Relaxed surfaces of WOsRu2 (Cmcm)

Miller indices refer to the conventional cell with roughly a = 5.5 Å, b = 9.5 Å, c = 4.4 Å. A slab's termination, or an adsorbate's site, needn't be the most stable one. Unless it was free, the lattice is the bulk crystal's, which may come from another functional.

A (001) slab (6 Os, 12 Ru and 6 W atoms), relaxed in r2SCAN:
24
Lattice="5.4782 0 0 -2.7218 4.7542 0 0 0 25.6316" pbc="T T F"
Ru -0.012 1.585 7.413
Ru 1.375 3.977 7.413
W 2.737 1.59 7.508
Os -1.363 3.966 7.452
Ru 1.39 0.787 9.512
Os 4.104 0.797 9.501
W 0.009 3.171 9.524
Ru 2.764 3.157 9.512
Ru -0.008 1.579 11.71
Os -1.365 3.967 11.726
Ru 1.383 3.976 11.71
W 2.745 1.584 11.813
W 0.011 3.17 13.818
Ru 1.374 0.778 13.921
Os 4.121 0.787 13.905
Ru 2.764 3.175 13.921
Ru -0.007 1.597 16.119
W 2.747 1.584 16.108
Os -1.348 3.958 16.13
Ru 1.367 3.967 16.119
W 0.02 3.165 18.124
Ru 1.382 0.778 18.219
Os 4.119 0.788 18.18
Ru 2.768 3.169 18.219

A (010) slab (6 Os, 12 Ru and 6 W atoms), relaxed in r2SCAN:
24
Lattice="4.3566 0 0 0 5.4954 0 0 0 27.3407" pbc="T T F"
Ru 1.089 1.351 7.443
Ru 1.089 4.144 7.443
Os 3.267 0 8.124
W 3.267 2.748 8.217
W 1.089 0 9.718
Os 1.089 2.748 9.702
Ru 3.267 1.385 10.476
Ru 3.267 4.111 10.476
Ru 1.089 1.386 12.111
Ru 1.089 4.11 12.111
W 3.267 0 12.902
Os 3.267 2.748 12.869
W 1.089 2.748 14.439
Os 1.089 0 14.471
Ru 3.267 1.362 15.23
Ru 3.267 4.133 15.23
Ru 1.089 1.363 16.864
Ru 1.089 4.132 16.864
Os 3.267 0 17.639
W 3.267 2.748 17.623
W 1.089 0 19.124
Os 1.089 2.748 19.217
Ru 3.267 1.397 19.897
Ru 3.267 4.099 19.897

A (110) slab (6 Os, 12 Ru and 6 W atoms), relaxed in r2SCAN:
24
Lattice="4.3566 0 0 0 5.4782 0 0 0 27.4557" pbc="T T F"
Ru 3.267 1.369 7.469
Os 3.267 4.076 7.517
Ru 1.089 2.79 8.158
W 1.089 0.026 8.27
W 3.267 2.735 9.754
Ru 3.267 5.466 9.76
Os 1.089 4.114 10.534
Ru 1.089 1.372 10.557
Ru 3.267 4.1 12.135
Os 3.267 1.362 12.157
Ru 1.089 0.011 12.92
W 1.089 2.736 12.964
Ru 3.267 2.711 14.535
W 3.267 5.464 14.492
Os 1.089 1.36 15.298
Ru 1.089 4.1 15.321
Ru 3.267 1.35 16.899
Os 3.267 4.086 16.922
Ru 1.089 2.734 17.696
W 1.089 5.465 17.702
W 3.267 2.695 19.186
Ru 3.267 5.41 19.298
Os 1.089 4.124 19.939
Ru 1.089 1.353 19.987

A (221) slab (10 Os, 20 Ru and 10 W atoms), relaxed in r2SCAN:
40
Lattice="5.4782 0 0 2.7218 9.9259 0 0 0 23.435" pbc="T T F"
Ru 2.726 2.454 7.395
Ru 6.72 7.387 7.429
Os 4.183 7.454 7.48
W 5.472 2.606 7.564
Ru 4.086 4.784 7.745
Ru 2.739 9.635 7.714
Os 1.404 4.75 7.778
W 5.477 9.85 7.816
Os 1.352 1.316 9.45
Ru 4.12 1.309 9.455
Ru 2.727 6.307 9.454
W 5.482 6.297 9.517
Ru 4.128 8.577 9.747
Os 6.823 8.57 9.737
W 2.735 3.609 9.772
Ru 5.483 3.623 9.801
Ru 5.471 0.192 11.534
Os 6.845 5.167 11.543
W 2.747 0.21 11.566
Ru 4.101 5.158 11.551
Ru 1.377 2.491 11.884
Os 4.112 2.482 11.892
W 2.731 7.439 11.869
Ru 5.485 7.457 11.901
Ru 5.473 4.026 13.634
W 2.743 4.04 13.663
Ru 4.072 8.998 13.688
Os 6.855 9.005 13.698
W 5.475 1.352 13.918
Ru 2.751 1.341 13.981
Os 4.126 6.333 13.985
Ru 6.837 6.339 13.98
W 2.723 7.725 15.618
Ru 1.392 2.864 15.69
Os 4.074 2.899 15.657
Ru 5.46 7.94 15.721
W 5.485 5.043 15.871
Os 1.295 0.195 15.955
Ru 4.237 0.262 16.006
Ru 2.752 5.195 16.04
